Relaxed structures from a DFT study of interstitial H at the (101) twin boundary in C54 TiSi2

They can include metastable forms and reference structures, such as a clean host or a free molecule. Learned potentials proposed many of the starting structures, and made any amorphous part.

A periodic cell (HSi112Ti56), relaxed in r2SCAN with the first 20 atoms held:
169
Lattice="8.228 4.885 0 -8.228 4.885 0 0 0 28.9399" pbc="T T T"
Si 2.457 2.661 0
Ti -3.067 2.868 0
Si -0.41 2.869 0
Si -6.571 5.103 0
Si 1.657 5.103 0
Si -3.704 5.312 0
Ti -1.047 5.31 0
Si 4.524 5.312 0
Ti 7.181 5.31 0
Si 2.457 7.546 0
Ti -3.067 7.753 0
Si -0.41 7.754 0
Ti 1.037 1.695 1.979
Ti -5.151 4.137 1.979
Ti 3.077 4.137 1.979
Ti 1.037 6.58 1.979
Ti 1.037 1.695 26.961
Ti -5.151 4.137 26.961
Ti 3.077 4.137 26.961
Ti 1.037 6.58 26.961
Si 0.29 4.135 2.037
Si -4.404 6.577 2.037
Si 3.824 6.577 2.037
Si 0.29 9.02 2.037
Si -1.759 1.705 2.066
Si -2.354 4.148 2.066
Si 5.874 4.148 2.066
Si -1.76 6.59 2.066
Si -0.304 0.54 4.126
Si -3.806 2.983 4.125
Ti -1.028 2.981 4.127
Si 1.762 2.954 4.093
Si 4.421 2.983 4.125
Si -5.874 5.396 4.092
Ti -3.084 5.423 4.127
Si -0.304 5.425 4.126
Si 2.354 5.396 4.092
Ti 5.144 5.423 4.128
Si 1.762 7.839 4.092
Ti -1.027 7.866 4.127
Si -2.358 1.82 6.2
Si 0.313 1.804 6.192
Si -4.424 4.245 6.189
Ti 1.029 4.244 6.171
Si 3.805 4.245 6.192
Si -1.751 4.263 6.2
Si 6.477 4.263 6.199
Ti -5.138 6.686 6.17
Si -2.357 6.706 6.199
Si 0.314 6.688 6.191
Ti 3.09 6.685 6.169
Ti 1.028 9.129 6.17
Si 2.362 7.952 8.249
Ti -1.024 0.645 8.282
Ti -3.085 3.089 8.282
Si -0.306 3.086 8.264
Si 2.364 3.072 8.256
Ti 5.146 3.089 8.283
Si -6.472 5.515 8.255
Si -3.798 5.529 8.252
Ti -1.023 5.532 8.283
Si 1.756 5.513 8.256
Si 4.427 5.529 8.261
Si -0.308 7.972 8.262
Ti 1.035 1.91 10.335
Ti -5.131 4.344 10.31
Si 0.311 4.354 10.327
Ti 3.09 4.354 10.333
Si -4.4 6.797 10.313
Ti 1.037 6.798 10.333
Si 3.814 6.79 10.33
Si 0.315 9.234 10.323
Si -1.761 1.937 10.353
Si -2.345 4.381 10.358
Si 5.877 4.379 10.361
Si -1.749 6.823 10.362
Si -5.782 5.648 12.316
Si -0.331 0.743 12.385
Si -3.823 3.196 12.422
Si 1.767 3.225 12.377
Si 4.413 3.199 12.426
Si -0.282 5.638 12.421
Si 2.361 5.646 12.394
Si 1.761 8.097 12.397
Ti -1.036 3.191 12.46
Ti -3.065 5.635 12.476
Ti 5.151 5.638 12.475
Ti -1.038 8.079 12.48
H 1.559 1.219 13.839
Ti 3.062 2.019 14.468
Si 0.225 2.077 14.518
Si -2.465 2.23 14.472
Ti -7.19 4.485 14.476
Si -4.492 4.456 14.482
Ti 1.045 4.467 14.466
Si 3.708 4.466 14.469
Si -1.651 4.655 14.472
Si 6.563 4.667 14.469
Si 0.4 6.906 14.467
Ti 3.068 6.91 14.47
Si -2.435 7.091 14.47
Si -0.29 0.755 16.537
Si -3.834 3.195 16.527
Ti -1.064 3.202 16.502
Si 1.738 3.189 16.545
Si 4.402 3.198 16.517
Ti -3.075 5.638 16.466
Si -0.291 5.641 16.512
Si 2.352 5.63 16.54
Ti 5.149 5.639 16.465
Ti -1.046 8.083 16.461
Si 1.75 8.073 16.541
Si -5.868 5.633 16.559
Si -1.771 1.933 18.59
Ti 1.025 1.913 18.614
Ti -5.15 4.352 18.612
Si -2.359 4.381 18.585
Si 0.3 4.353 18.612
Ti 3.078 4.353 18.606
Si 5.869 4.377 18.576
Si -4.423 6.793 18.609
Si -1.762 6.822 18.576
Ti 1.027 6.797 18.608
Si 3.799 6.792 18.611
Si 0.305 9.235 18.615
Ti -1.031 0.645 20.658
Ti -3.094 3.089 20.659
Si -0.316 3.088 20.679
Si 2.358 3.073 20.685
Ti 5.138 3.089 20.655
Si -6.479 5.514 20.686
Si -3.808 5.53 20.679
Ti -1.032 5.533 20.657
Si 1.747 5.513 20.684
Si 4.421 5.528 20.677
Si -0.316 7.972 20.677
Si 2.356 7.955 20.685
Si -2.364 1.82 22.74
Si 0.308 1.804 22.748
Si -4.429 4.247 22.748
Si 3.799 4.246 22.747
Si -1.756 4.262 22.74
Si 6.472 4.262 22.741
Si -2.364 6.705 22.74
Si 0.308 6.689 22.747
Ti 1.024 4.245 22.77
Ti -5.144 6.687 22.769
Ti 3.084 6.687 22.769
Ti 1.023 9.129 22.77
Si -0.308 0.541 24.814
Si -3.81 2.983 24.814
Ti -1.031 2.981 24.812
Si 1.759 2.954 24.848
Si 4.418 2.983 24.814
Si -5.877 5.397 24.848
Ti -3.087 5.423 24.813
Si -0.308 5.426 24.814
Si 2.351 5.397 24.848
Ti 5.141 5.423 24.813
Si 1.759 7.839 24.848
Ti -1.031 7.866 24.812
Si -1.759 1.705 26.874
Si -2.356 4.148 26.873
Si 0.29 4.135 26.903
Si 5.872 4.148 26.873
Si -4.405 6.578 26.903
Si -1.759 6.59 26.873
Si 3.823 6.578 26.903
Si 0.29 9.02 26.903

A periodic cell (HSi112Ti56), relaxed in r2SCAN with the first 20 atoms held:
169
Lattice="8.228 4.885 0 -8.228 4.885 0 0 0 28.9399" pbc="T T T"
Si 2.457 2.661 0
Ti -3.067 2.868 0
Si -0.41 2.869 0
Si -6.571 5.103 0
Si 1.657 5.103 0
Si -3.704 5.312 0
Ti -1.047 5.31 0
Si 4.524 5.312 0
Ti 7.181 5.31 0
Si 2.457 7.546 0
Ti -3.067 7.753 0
Si -0.41 7.754 0
Ti 1.037 1.695 1.979
Ti -5.151 4.137 1.979
Ti 3.077 4.137 1.979
Ti 1.037 6.58 1.979
Ti 1.037 1.695 26.961
Ti -5.151 4.137 26.961
Ti 3.077 4.137 26.961
Ti 1.037 6.58 26.961
Si 0.29 4.135 2.037
Si -4.403 6.577 2.038
Si 3.824 6.577 2.038
Si 0.29 9.02 2.037
Si -1.76 1.705 2.066
Si -2.354 4.148 2.067
Si 5.874 4.148 2.067
Si -1.759 6.591 2.067
Si -0.305 0.541 4.126
Si -3.807 2.984 4.126
Ti -1.028 2.981 4.128
Si 1.762 2.955 4.093
Si 4.42 2.984 4.126
Si -5.874 5.397 4.094
Ti -3.084 5.424 4.128
Si -0.304 5.427 4.127
Si 2.354 5.397 4.093
Ti 5.144 5.424 4.128
Si 1.761 7.84 4.093
Ti -1.028 7.867 4.128
Si -2.359 1.82 6.201
Si 0.314 1.805 6.191
Si -4.424 4.247 6.192
Ti 1.03 4.246 6.172
Si 3.806 4.247 6.193
Si -1.753 4.264 6.199
Si 6.476 4.264 6.202
Ti -5.141 6.689 6.174
Si -2.359 6.707 6.2
Si 0.312 6.69 6.192
Ti 3.089 6.688 6.172
Ti 1.027 9.131 6.172
Ti -1.024 0.647 8.286
Ti -3.086 3.09 8.284
Si -0.311 3.087 8.254
Si 2.366 3.078 8.256
Ti 5.145 3.09 8.286
Si -6.469 5.513 8.257
Si -3.802 5.532 8.261
Ti -1.025 5.533 8.282
Si 1.756 5.52 8.256
Si 4.425 5.53 8.262
Si -0.304 7.976 8.266
Si 2.363 7.959 8.256
Si -1.779 1.942 10.345
Ti 1.042 1.935 10.344
Ti -5.141 4.354 10.33
Si 0.302 4.38 10.303
Ti 3.086 4.354 10.338
Si -4.405 6.792 10.33
Ti 1.033 6.81 10.333
Si 3.809 6.797 10.33
Si 0.302 9.252 10.347
Si -2.356 4.386 10.357
Si 5.877 4.379 10.36
Si -1.752 6.824 10.357
H 0.497 2.257 12.042
Si -3.83 3.195 12.429
Si 1.925 3.237 12.412
Si 4.458 3.191 12.427
Si -5.823 5.597 12.406
Si -0.276 5.624 12.423
Si 2.355 5.665 12.392
Si 1.751 8.076 12.403
Si -0.357 0.695 12.49
Ti -1.051 3.184 12.473
Ti -3.061 5.629 12.476
Ti 5.162 5.641 12.477
Ti -1.039 8.055 12.479
Si 0.392 2.025 14.516
Ti 3.064 2.024 14.464
Si -2.46 2.217 14.481
Ti -7.186 4.469 14.468
Si -4.511 4.463 14.479
Ti 1.053 4.463 14.466
Si 3.721 4.468 14.475
Si 6.547 4.641 14.489
Si -1.652 4.654 14.475
Si 0.407 6.904 14.474
Ti 3.07 6.91 14.473
Si -2.453 7.088 14.478
Si -0.297 0.748 16.525
Si -3.829 3.193 16.52
Ti -1.043 3.191 16.473
Si 1.755 3.19 16.546
Si 4.401 3.193 16.517
Si -5.874 5.631 16.544
Ti -3.076 5.633 16.465
Si -0.289 5.635 16.514
Si 2.356 5.629 16.541
Ti 5.149 5.634 16.47
Ti -1.039 8.074 16.466
Si 1.756 8.073 16.541
Si -1.764 1.933 18.58
Ti 1.029 1.909 18.608
Si 0.304 4.349 18.607
Ti -5.146 4.352 18.607
Si -2.356 4.376 18.577
Ti 3.083 4.352 18.607
Si 5.872 4.375 18.577
Si -4.422 6.791 18.607
Si -1.761 6.818 18.576
Ti 1.029 6.794 18.606
Si 3.805 6.792 18.609
Si 0.307 9.233 18.61
Ti -1.028 0.644 20.655
Ti -3.089 3.087 20.655
Si -0.312 3.085 20.675
Si 2.361 3.07 20.682
Ti 5.14 3.087 20.654
Si -6.477 5.513 20.683
Si -3.804 5.528 20.675
Ti -1.028 5.53 20.654
Si 1.751 5.512 20.682
Si 4.424 5.527 20.676
Si -0.313 7.97 20.675
Si 2.361 7.955 20.682
Si -2.362 1.818 22.738
Si 0.311 1.803 22.746
Si -4.426 4.245 22.746
Si 3.802 4.245 22.746
Si -1.753 4.261 22.738
Si 6.474 4.261 22.738
Si -2.362 6.704 22.738
Si 0.311 6.688 22.746
Ti 1.026 4.243 22.768
Ti -5.142 6.686 22.768
Ti 3.086 6.686 22.768
Ti 1.026 9.128 22.768
Si -0.306 0.54 24.813
Si -3.808 2.982 24.813
Ti -1.03 2.98 24.811
Si 1.76 2.954 24.847
Si 4.42 2.982 24.813
Si -5.875 5.396 24.847
Ti -3.085 5.422 24.811
Si -0.307 5.425 24.813
Si 2.353 5.396 24.847
Ti 5.143 5.422 24.811
Si 1.76 7.839 24.847
Ti -1.03 7.865 24.811
Si -1.758 1.705 26.873
Si -2.356 4.147 26.873
Si 0.29 4.135 26.903
Si 5.872 4.147 26.873
Si -4.404 6.577 26.903
Si -1.758 6.59 26.873
Si 3.824 6.577 26.903
Si 0.29 9.02 26.903

A periodic cell (HSi112Ti56), relaxed in r2SCAN with the first 20 atoms held:
169
Lattice="8.228 4.885 0 -8.228 4.885 0 0 0 28.9399" pbc="T T T"
Si 2.457 2.661 0
Ti -3.067 2.868 0
Si -0.41 2.869 0
Si -6.571 5.103 0
Si 1.657 5.103 0
Si -3.704 5.312 0
Ti -1.047 5.31 0
Si 4.524 5.312 0
Ti 7.181 5.31 0
Si 2.457 7.546 0
Ti -3.067 7.753 0
Si -0.41 7.754 0
Ti 1.037 1.695 1.979
Ti -5.151 4.137 1.979
Ti 3.077 4.137 1.979
Ti 1.037 6.58 1.979
Ti 1.037 1.695 26.961
Ti -5.151 4.137 26.961
Ti 3.077 4.137 26.961
Ti 1.037 6.58 26.961
Si 0.29 4.135 2.036
Si -4.404 6.577 2.036
Si 3.824 6.577 2.036
Si 0.29 9.02 2.036
Si -1.76 1.705 2.065
Si -2.354 4.148 2.066
Si 5.874 4.148 2.065
Si -1.76 6.59 2.065
Si -0.306 0.541 4.124
Si -3.808 2.984 4.124
Ti -1.029 2.982 4.126
Si 1.761 2.954 4.091
Si 4.42 2.983 4.124
Si -5.875 5.397 4.091
Ti -3.085 5.424 4.126
Si -0.306 5.426 4.124
Si 2.353 5.397 4.091
Ti 5.142 5.424 4.125
Si 1.761 7.839 4.091
Ti -1.029 7.866 4.125
Si -2.361 1.821 6.197
Si 0.312 1.804 6.189
Si -4.426 4.246 6.19
Ti 1.027 4.245 6.168
Si 3.802 4.247 6.189
Si -1.753 4.264 6.198
Si 6.473 4.263 6.194
Ti -5.139 6.688 6.168
Si -2.361 6.705 6.197
Si 0.313 6.688 6.189
Ti 3.087 6.688 6.169
Ti 1.026 9.128 6.167
Si -6.472 5.515 8.247
Ti -1.028 0.647 8.272
Ti -3.087 3.09 8.281
Si -0.31 3.088 8.26
Si 2.361 3.072 8.252
Ti 5.138 3.089 8.277
Si -3.803 5.53 8.261
Ti -1.027 5.531 8.281
Si 1.752 5.514 8.255
Si 4.422 5.531 8.259
Si -0.317 7.97 8.251
Si 2.362 7.956 8.255
Si -1.762 1.94 10.346
Ti 1.036 1.914 10.317
Ti -5.144 4.355 10.332
Si 0.305 4.352 10.331
Ti 3.085 4.355 10.328
Si 5.873 4.379 10.35
Si -4.421 6.795 10.328
Ti 1.029 6.796 10.329
Si 3.809 6.795 10.329
Si 0.32 9.233 10.3
Si -2.354 4.377 10.36
Si -1.761 6.819 10.355
Si -0.295 0.753 12.314
Si -3.832 3.193 12.431
Si 1.759 3.199 12.391
Si 4.399 3.192 12.42
Si -5.879 5.643 12.394
Si -0.293 5.638 12.426
Si 2.359 5.637 12.392
Ti -1.049 8.076 12.45
Si 1.755 8.077 12.398
Ti -1.041 3.186 12.473
Ti -3.078 5.63 12.468
Ti 5.157 5.634 12.462
H -0.397 0.621 14.474
Ti 3.07 2.024 14.47
Si 0.453 2.095 14.469
Si -2.436 2.189 14.47
Ti -7.215 4.483 14.469
Si -4.524 4.467 14.47
Ti 1.057 4.5 14.469
Si 3.707 4.466 14.47
Si -1.655 4.646 14.47
Si 6.417 4.568 14.47
Si 0.383 6.922 14.47
Ti 3.064 6.905 14.47
Si -2.435 7.046 14.47
Si -3.831 3.193 16.508
Ti -1.041 3.186 16.468
Si 1.758 3.199 16.549
Si 4.4 3.191 16.519
Si -5.878 5.643 16.546
Ti -3.079 5.63 16.472
Si -0.294 5.637 16.513
Si 2.36 5.637 16.548
Ti 5.157 5.634 16.477
Ti -1.049 8.075 16.49
Si 1.753 8.077 16.542
Si -0.297 0.753 16.627
Si -1.762 1.939 18.593
Ti 1.036 1.914 18.622
Ti -5.144 4.355 18.608
Si -2.354 4.376 18.579
Si 0.305 4.352 18.609
Ti 3.085 4.356 18.611
Si 5.873 4.378 18.589
Si -4.421 6.795 18.611
Si -1.761 6.818 18.584
Ti 1.028 6.796 18.61
Si 3.809 6.795 18.611
Si 0.32 9.233 18.64
Ti -1.028 0.646 20.668
Ti -3.087 3.089 20.659
Si -0.31 3.088 20.68
Si 2.361 3.073 20.688
Ti 5.138 3.089 20.662
Si -6.473 5.515 20.693
Si -3.803 5.53 20.678
Ti -1.028 5.531 20.659
Si 1.751 5.514 20.685
Si 4.422 5.53 20.681
Si -0.318 7.97 20.689
Si 2.362 7.956 20.685
Si -2.362 1.821 22.743
Si -4.426 4.247 22.75
Si -1.752 4.263 22.742
Si 6.473 4.263 22.746
Si -2.362 6.705 22.743
Si 0.312 1.804 22.751
Ti 1.027 4.245 22.772
Si 3.801 4.248 22.75
Ti -5.139 6.688 22.772
Si 0.313 6.688 22.751
Ti 3.086 6.688 22.771
Ti 1.026 9.129 22.772
Si -0.307 0.541 24.816
Si -3.808 2.983 24.816
Ti -1.029 2.981 24.814
Si 1.761 2.955 24.849
Si 4.42 2.983 24.816
Si -5.875 5.398 24.849
Ti -3.085 5.423 24.814
Si -0.307 5.426 24.816
Si 2.353 5.397 24.849
Ti 5.142 5.423 24.815
Si 1.761 7.84 24.85
Ti -1.029 7.865 24.815
Si -1.759 1.705 26.874
Si -2.355 4.148 26.874
Si 0.291 4.135 26.904
Si 5.873 4.147 26.874
Si -4.405 6.578 26.904
Si -1.759 6.59 26.874
Si 3.823 6.577 26.904
Si 0.291 9.02 26.904

A slab (HSi112Ti56), relaxed in r2SCAN with the first 20 atoms held:
169
Lattice="8.228 4.885 0 -8.228 4.885 0 0 0 39.89" pbc="T T F"
Ti 1.039 1.684 16.907
Ti -5.15 4.126 16.907
Ti 3.078 4.126 16.907
Ti 1.039 6.569 16.907
Si 2.454 2.659 18.899
Ti -3.07 2.854 18.903
Si -0.406 2.855 18.904
Si -6.565 5.101 18.899
Si 1.663 5.101 18.899
Si -3.705 5.297 18.904
Ti -1.041 5.296 18.903
Si 4.523 5.297 18.904
Ti 7.187 5.296 18.903
Si 2.454 7.544 18.899
Ti -3.07 7.739 18.903
Si -0.406 7.74 18.904
Ti 1.041 1.681 20.889
Ti -5.151 4.123 20.889
Ti 3.077 4.123 20.889
Ti 1.041 6.566 20.889
H -4.915 5.927 5.379
Si -0.581 5.713 6.333
Si 2.761 6.091 6.391
Si 1.479 8.12 6.367
Si -0.316 0.797 6.462
Si -3.642 3.179 6.543
Ti -1.1 3.225 6.535
Si -5.926 5.462 6.469
Ti -3.124 5.613 6.502
Ti 5.277 5.648 6.504
Ti -1.064 8.103 6.484
Si 4.637 3.24 6.611
Si 1.288 4.176 6.577
Ti 1.051 1.951 8.383
Ti -5.14 4.298 8.504
Ti 3.091 4.372 8.478
Ti 1.045 6.743 8.474
Si -4.465 6.784 8.492
Si -1.769 6.778 8.533
Si 0.313 9.242 8.522
Si -1.732 1.903 8.572
Si 5.922 4.344 8.575
Si -2.377 4.355 8.566
Si 3.868 6.773 8.581
Si 0.184 4.328 8.698
Ti -1.022 0.617 10.634
Ti -3.085 3.07 10.638
Si 2.374 3.104 10.595
Ti 5.147 3.064 10.619
Si -3.836 5.518 10.624
Ti -1.038 5.511 10.628
Si 1.759 5.535 10.619
Si 4.43 5.503 10.649
Si -6.489 5.551 10.573
Si -0.288 7.945 10.623
Si 2.352 7.974 10.617
Si -0.309 3.049 10.694
Si -2.363 1.794 12.706
Si 0.325 1.787 12.72
Si -4.424 4.241 12.695
Si -1.757 4.242 12.707
Ti 1.034 4.234 12.703
Si 3.801 4.233 12.699
Si 6.482 4.233 12.701
Ti -5.149 6.68 12.694
Si -2.374 6.686 12.701
Si 0.308 6.679 12.703
Ti 3.088 6.679 12.705
Ti 1.03 9.125 12.691
Si -0.306 0.518 14.772
Si 1.763 2.947 14.794
Si -3.811 2.965 14.767
Ti -1.03 2.961 14.774
Si 4.42 2.964 14.766
Si -5.871 5.389 14.788
Ti -3.084 5.405 14.773
Si -0.305 5.407 14.768
Si 2.356 5.389 14.792
Ti 5.145 5.404 14.772
Ti -1.031 7.845 14.773
Si 1.758 7.832 14.786
Si -1.758 1.69 16.836
Si -2.355 4.133 16.836
Si 5.874 4.132 16.835
Si -1.757 6.575 16.837
Si 0.293 4.123 16.862
Si -4.403 6.565 16.863
Si 3.825 6.566 16.863
Si 0.293 9.007 16.864
Si 0.292 4.122 20.943
Si -4.401 6.564 20.944
Si 3.827 6.564 20.943
Si 0.292 9.006 20.943
Si -1.756 1.69 20.972
Si -2.353 4.132 20.973
Si 5.874 4.132 20.973
Si -1.755 6.575 20.973
Si -0.303 0.524 23.037
Si 1.764 2.94 23.003
Si -3.803 2.968 23.037
Ti -1.027 2.964 23.038
Si 4.424 2.968 23.038
Si -5.869 5.381 23.004
Ti -3.079 5.408 23.038
Si -0.303 5.41 23.039
Si 2.359 5.382 23.004
Ti 5.15 5.409 23.04
Si 1.762 7.824 23.003
Ti -1.028 7.851 23.039
Si -2.359 1.806 25.119
Si 0.318 1.785 25.103
Si -4.418 4.23 25.108
Si -1.748 4.249 25.113
Ti 1.035 4.228 25.084
Si 3.813 4.232 25.109
Si 6.484 4.249 25.119
Ti -5.137 6.672 25.085
Si -2.358 6.69 25.114
Si 0.317 6.673 25.108
Ti 3.09 6.672 25.085
Ti 1.037 9.111 25.085
Ti -1.021 0.635 27.211
Ti -3.074 3.077 27.21
Si -0.315 3.067 27.162
Si 2.37 3.055 27.168
Ti 5.147 3.075 27.2
Si -6.473 5.495 27.169
Si -3.794 5.512 27.182
Ti -1.026 5.514 27.203
Si 1.761 5.503 27.167
Si 4.429 5.52 27.191
Si 2.38 7.945 27.174
Si -0.303 7.956 27.18
Ti 1.04 1.885 29.24
Si 0.308 4.312 29.203
Ti 3.088 4.339 29.243
Si -4.416 6.772 29.235
Si -1.73 1.945 29.322
Ti -5.139 4.333 29.257
Si -2.368 4.38 29.309
Si 5.879 4.366 29.28
Si -1.752 6.814 29.283
Ti 1.046 6.777 29.251
Si 3.842 6.787 29.272
Si 0.304 9.214 29.257
Si -0.189 5.609 31.192
Si -0.294 0.752 31.335
Si 1.747 3.164 31.314
Si 4.355 3.177 31.291
Si -5.899 5.607 31.314
Si 2.372 5.618 31.322
Si 1.78 8.05 31.341
Si -3.76 3.173 31.403
Ti 5.157 5.587 31.386
Ti -3.092 5.655 31.424
Ti -1.031 8.037 31.425
Ti -1.04 3.221 31.5
Si -4.576 4.476 33.319
Si -1.316 5.424 33.299
Si 0.35 2.039 33.394
Ti 2.988 2.024 33.378
Ti -7.154 4.487 33.387
Ti 1.078 4.475 33.359
Si 3.644 4.476 33.37
Si 6.743 4.692 33.445
Ti 3.067 6.894 33.4
Si -2.728 7.453 33.44
Si -2.57 1.981 33.532
Si 0.538 6.973 33.505

A slab (HSi112Ti56), relaxed in r2SCAN with the first 20 atoms held:
169
Lattice="8.228 4.885 0 -8.228 4.885 0 0 0 39.89" pbc="T T F"
Ti 1.039 1.684 16.907
Ti -5.15 4.126 16.907
Ti 3.078 4.126 16.907
Ti 1.039 6.569 16.907
Si 2.454 2.659 18.899
Ti -3.07 2.854 18.903
Si -0.406 2.855 18.904
Si -6.565 5.101 18.899
Si 1.663 5.101 18.899
Si -3.705 5.297 18.904
Ti -1.041 5.296 18.903
Si 4.523 5.297 18.904
Ti 7.187 5.296 18.903
Si 2.454 7.544 18.899
Ti -3.07 7.739 18.903
Si -0.406 7.74 18.904
Ti 1.041 1.681 20.889
Ti -5.151 4.123 20.889
Ti 3.077 4.123 20.889
Ti 1.041 6.566 20.889
Si -5.649 5.585 6.357
Si -0.523 5.704 6.38
Si 2.743 6.17 6.445
Si 1.502 8.294 6.445
Si -0.327 0.769 6.493
Si -3.63 3.204 6.521
Ti -1.063 3.206 6.528
Ti -3.054 5.625 6.484
Ti 5.258 5.639 6.506
Ti -1.059 8.102 6.498
Si 4.59 3.208 6.569
Si 1.331 4.15 6.589
Ti 1.054 1.946 8.395
Ti -5.143 4.312 8.507
Ti 3.106 4.38 8.471
Si -4.455 6.785 8.483
Si -1.766 6.78 8.542
Ti 1.045 6.761 8.468
Si 0.309 9.248 8.55
Si -1.733 1.895 8.57
Si -2.359 4.349 8.562
Si 5.913 4.338 8.57
Si 3.885 6.787 8.593
Si 0.203 4.334 8.694
Ti -1.026 0.617 10.64
Ti -3.078 3.071 10.636
Si 2.379 3.103 10.587
Ti 5.15 3.065 10.622
Si -3.83 5.519 10.615
Ti -1.031 5.509 10.629
Si 1.765 5.537 10.613
Si -6.485 5.552 10.574
Si -0.291 7.946 10.628
Si 2.361 7.974 10.617
Si -0.295 3.043 10.684
Si 4.428 5.503 10.651
Si -2.36 1.794 12.706
Si 0.326 1.79 12.72
Si -4.419 4.241 12.693
Si -1.751 4.241 12.707
Ti 1.038 4.235 12.7
Si 3.804 4.234 12.7
Si 6.483 4.234 12.705
Ti -5.144 6.682 12.694
Si -2.369 6.684 12.701
Si 0.314 6.679 12.702
Ti 3.09 6.68 12.704
Ti 1.033 9.126 12.693
Si -0.304 0.518 14.772
Si 1.764 2.947 14.793
Si -3.81 2.966 14.766
Ti -1.028 2.961 14.774
Si 4.421 2.964 14.767
Si -5.869 5.389 14.787
Ti -3.082 5.405 14.773
Si -0.303 5.406 14.767
Si 2.357 5.389 14.791
Ti 5.146 5.405 14.773
Ti -1.029 7.845 14.774
Si 1.76 7.832 14.787
Si -1.758 1.69 16.837
Si -2.354 4.133 16.836
Si 5.874 4.132 16.836
Si -1.756 6.575 16.837
Si 0.293 4.123 16.862
Si -4.403 6.565 16.863
Si 3.825 6.566 16.863
Si 0.293 9.008 16.864
Si 0.291 4.122 20.943
Si -4.401 6.564 20.943
Si 3.826 6.564 20.943
Si 0.292 9.006 20.943
Si -1.756 1.69 20.972
Si -2.353 4.133 20.972
Si 5.874 4.132 20.973
Si -1.755 6.575 20.973
Si -0.304 0.524 23.036
Si 1.763 2.941 23.003
Si -3.805 2.967 23.036
Ti -1.029 2.965 23.037
Si 4.422 2.968 23.037
Si -5.87 5.382 23.004
Ti -3.081 5.408 23.038
Si -0.304 5.41 23.038
Si 2.357 5.383 23.004
Ti 5.148 5.408 23.039
Si 1.761 7.825 23.004
Ti -1.029 7.851 23.038
Si -2.362 1.806 25.116
Si 0.316 1.786 25.102
Si -4.422 4.231 25.106
Si -1.751 4.249 25.111
Ti 1.033 4.23 25.085
Si 3.809 4.232 25.108
Si 6.482 4.249 25.117
Ti -5.139 6.672 25.085
Si -2.36 6.691 25.113
Si 0.313 6.674 25.108
Ti 3.088 6.672 25.086
Ti 1.033 9.113 25.085
Ti -1.026 0.634 27.208
Ti -3.08 3.073 27.205
Si -0.319 3.068 27.16
Si 2.366 3.06 27.169
Ti 5.145 3.074 27.201
Si -6.476 5.498 27.171
Si -3.798 5.511 27.177
Ti -1.029 5.517 27.198
Si 1.757 5.507 27.17
Si 4.428 5.515 27.184
Si 2.375 7.949 27.172
Si -0.305 7.958 27.183
Ti 1.037 1.89 29.242
Si 0.304 4.321 29.198
Si -4.423 6.766 29.234
Si -1.735 1.938 29.307
Ti -5.148 4.336 29.257
Ti 3.083 4.336 29.253
Si -2.37 4.381 29.293
Si 5.873 4.364 29.283
Si -1.752 6.815 29.28
Ti 1.045 6.789 29.259
Si 3.827 6.785 29.257
Si 0.296 9.222 29.266
Si -0.184 5.615 31.191
Si -0.3 0.765 31.343
Si -3.747 3.157 31.337
Si 1.722 3.174 31.321
Si 4.353 3.164 31.288
Si -5.906 5.626 31.318
Si 2.369 5.626 31.326
Ti 5.154 5.576 31.398
Ti -3.078 5.657 31.411
Ti -1.049 8.04 31.426
Si 1.775 8.071 31.364
Ti -1.061 3.231 31.45
Si -4.457 4.419 33.248
Si -1.311 5.484 33.3
Ti 2.905 1.981 33.45
Si 0.195 2.111 33.384
Ti 1.069 4.494 33.356
Si 3.618 4.453 33.386
Ti 3.101 6.897 33.386
Si -2.524 1.98 33.525
Ti -7.09 4.568 33.46
Si 6.767 4.685 33.46
Si 0.561 7.024 33.508
Si -2.776 7.483 33.454
H -6.066 5.637 34.598
